Relaxed structures: PdAgO3

One point defect at a time was put into PdAgO3: O vacancy (3-fold site); Ag-on-Pd antisite; Pd-on-Ag antisite (8-fold site). The perfect cell has 30 atoms. Its lattice was held, and the atoms relaxed.

PdAgO3 (Cmmm), relaxed in r2SCAN:
{"group": "Cmmm", "cell": {"a": 7.267, "b": 10.452, "c": 3.099}, "sites": [["Ag", "2a", 0, 0, 0], ["Ag", "2b", 0, 0.5, 0], ["O", "4j", 0, 0.1656, 0.5], ["O", "8p", 0.2059, 0.3684, 0], ["Pd", "4f", 0.25, 0.25, 0.5]]}

PdAgO3 (Cmmm), relaxed in PBEsol:
{"group": "Cmmm", "cell": {"a": 7.228, "b": 10.368, "c": 3.102}, "sites": [["Ag", "2a", 0, 0, 0], ["Ag", "2b", 0, 0.5, 0], ["O", "4j", 0, 0.1636, 0.5], ["O", "8p", 0.2084, 0.369, 0], ["Pd", "4f", 0.25, 0.25, 0.5]]}

A neutral O vacancy (3-fold site) in PdAgO3 (Cmmm), 30-atom cell, relaxed in r2SCAN:
29
Lattice="3.6336 -5.2259 3.0987 3.6336 5.2259 3.0987 -7.2673 0 3.0987" pbc="T T T"
O 0.002 1.701 1.519
O -0.055 -1.654 1.609
O 2.175 1.357 3.019
O 1.477 -3.864 3.114
O 2.118 -1.376 3.082
Ag -3.465 -0.195 3.104
Ag 0.056 0.031 3.123
O -2.078 1.333 3.09
O 1.449 3.863 3.112
Pd -1.845 -2.594 4.629
Pd 1.814 -2.622 4.647
O -0.038 -1.695 4.603
Pd -1.825 2.595 4.648
O 0 1.74 4.684
Pd 5.408 2.602 4.652
Pd 1.774 2.689 4.732
Ag -3.654 -0.014 6.116
O -1.364 -3.785 6.204
O -2.157 -1.355 6.192
O 2.119 -1.371 6.198
Ag -0.016 0 6.201
Ag 3.605 0.014 6.225
O -2.166 1.355 6.185
O 2.116 1.424 6.219
O -1.475 3.802 6.211
Ag -3.628 5.223 6.191
Pd -1.824 -2.616 7.732
O -0.026 1.719 7.739
O -0.011 -1.712 7.755

A neutral O vacancy (3-fold site) in PdAgO3 (Cmmm), 30-atom cell, relaxed in PBEsol:
29
Lattice="3.614 -5.1839 3.1024 3.614 5.1839 3.1024 -7.2279 0 3.1024" pbc="T T T"
O 0.003 1.662 1.524
O -0.055 -1.617 1.61
O 2.149 1.348 3.037
O 1.486 -3.834 3.112
O 2.091 -1.359 3.093
Ag -3.451 -0.195 3.113
Ag 0.053 0.03 3.125
O -2.055 1.303 3.097
O 1.459 3.835 3.113
Pd -1.84 -2.565 4.624
O -0.042 -1.656 4.603
Pd 1.801 -2.604 4.652
O 0.001 1.707 4.684
Pd -1.816 2.572 4.653
Pd 5.382 2.585 4.659
Pd 1.764 2.672 4.733
Ag -3.629 -0.015 6.134
O -1.359 -3.768 6.216
O 2.085 -1.36 6.205
O -2.13 -1.349 6.2
Ag -0.017 -0.001 6.207
Ag 3.582 0.016 6.232
O -2.131 1.339 6.197
O 2.086 1.419 6.218
O -1.481 3.783 6.214
Pd -1.812 -2.599 7.744
O -0.021 1.688 7.748
O -0.011 -1.679 7.766
Ag 0.012 0.001 9.299

A neutral Ag-on-Pd antisite in PdAgO3 (Cmmm), 30-atom cell, relaxed in r2SCAN:
30
Lattice="3.6336 -5.2259 3.0987 3.6336 5.2259 3.0987 -7.2673 0 3.0987" pbc="T T T"
Ag 0 0 0
Pd 1.817 -2.613 1.549
Ag 1.817 2.613 1.549
O 0.005 -1.753 1.588
O -0.005 1.685 1.56
Ag -3.642 0 3.04
O 1.5 -3.858 3.101
O 2.174 -1.388 3.095
O -2.119 -1.321 3.102
Ag 0.019 -0.001 3.11
Ag 3.634 0 3.099
O -2.158 1.379 3.093
O 2.121 1.275 3.302
O 1.513 3.922 3.267
Pd -1.815 -2.608 4.594
Pd 1.834 -2.624 4.647
O 0.025 -1.742 4.619
Pd -1.834 2.624 4.649
O -0.025 1.742 4.678
Pd 1.815 2.608 4.702
O -1.513 -3.922 6.029
O -2.121 -1.275 5.995
O 2.158 -1.379 6.203
Ag -0.019 0.001 6.186
O 2.119 1.321 6.194
O -2.174 1.388 6.202
O -1.5 3.858 6.195
Ag 3.642 0 6.256
O 0.005 -1.685 7.736
O -0.005 1.753 7.708

A neutral Ag-on-Pd antisite in PdAgO3 (Cmmm), 30-atom cell, relaxed in PBEsol:
30
Lattice="3.614 -5.1839 3.1024 3.614 5.1839 3.1024 -7.2279 0 3.1024" pbc="T T T"
Ag 0 0 0
Pd 1.807 -2.592 1.551
O 0.007 -1.718 1.592
O -0.008 1.638 1.561
Ag 1.807 2.592 1.551
Ag -3.623 0.002 3.044
O 1.507 -3.832 3.103
O 2.148 -1.374 3.1
O -2.092 -1.306 3.105
Ag 0.02 -0.002 3.116
Ag 3.614 0 3.102
O -2.131 1.364 3.1
O 2.095 1.266 3.296
O 1.523 3.89 3.267
Pd -1.806 -2.587 4.599
O 0.026 -1.706 4.623
Pd 1.825 -2.606 4.653
O -0.026 1.706 4.684
Pd -1.825 2.606 4.655
Pd 1.806 2.587 4.708
O -1.523 -3.89 6.04
O -2.095 -1.266 6.011
O 2.131 -1.364 6.207
Ag -0.02 0.002 6.191
O 2.092 1.306 6.202
O -2.148 1.374 6.207
O -1.507 3.832 6.204
Ag 3.623 -0.002 6.264
O 0.008 -1.638 7.746
O -0.007 1.718 7.715

A neutral Pd-on-Ag antisite (8-fold site) in PdAgO3 (Cmmm), 30-atom cell, relaxed in r2SCAN:
{"group": "C2/m", "cell": {"a": 9.551, "b": 10.452, "c": 7.9, "beta": 116.45}, "sites": [["Ag", "2b", 0, 0.5, 0], ["Ag", "4i", 0.1593, 0.5, 0.6613], ["Ag", "4i", 0.1703, 0, 0.6652], ["O", "4h", 0, 0.33, 0.5], ["O", "8j", 0.0675, 0.366, 0.8617], ["O", "8j", 0.1017, 0.1299, 0.802], ["O", "8j", 0.1562, 0.1515, 0.154], ["O", "8j", 0.239, 0.132, 0.5311], ["Pd", "2a", 0, 0, 0], ["Pd", "4e", 0.25, 0.25, 0], ["Pd", "8j", 0.0819, 0.2455, 0.3321]]}

A neutral Pd-on-Ag antisite (8-fold site) in PdAgO3 (Cmmm), 30-atom cell, relaxed in PBEsol:
{"group": "C2/m", "cell": {"a": 9.526, "b": 10.368, "c": 7.866, "beta": 116.13}, "sites": [["Ag", "2b", 0, 0.5, 0], ["Ag", "4i", 0.1598, 0.5, 0.6613], ["Ag", "4i", 0.1694, 0, 0.6658], ["O", "4h", 0, 0.3326, 0.5], ["O", "8j", 0.0683, 0.3667, 0.8604], ["O", "8j", 0.0995, 0.1285, 0.8055], ["O", "8j", 0.1577, 0.1498, 0.1559], ["O", "8j", 0.2392, 0.1315, 0.5296], ["Pd", "2a", 0, 0, 0], ["Pd", "4e", 0.25, 0.25, 0], ["Pd", "8j", 0.0823, 0.2457, 0.332]]}
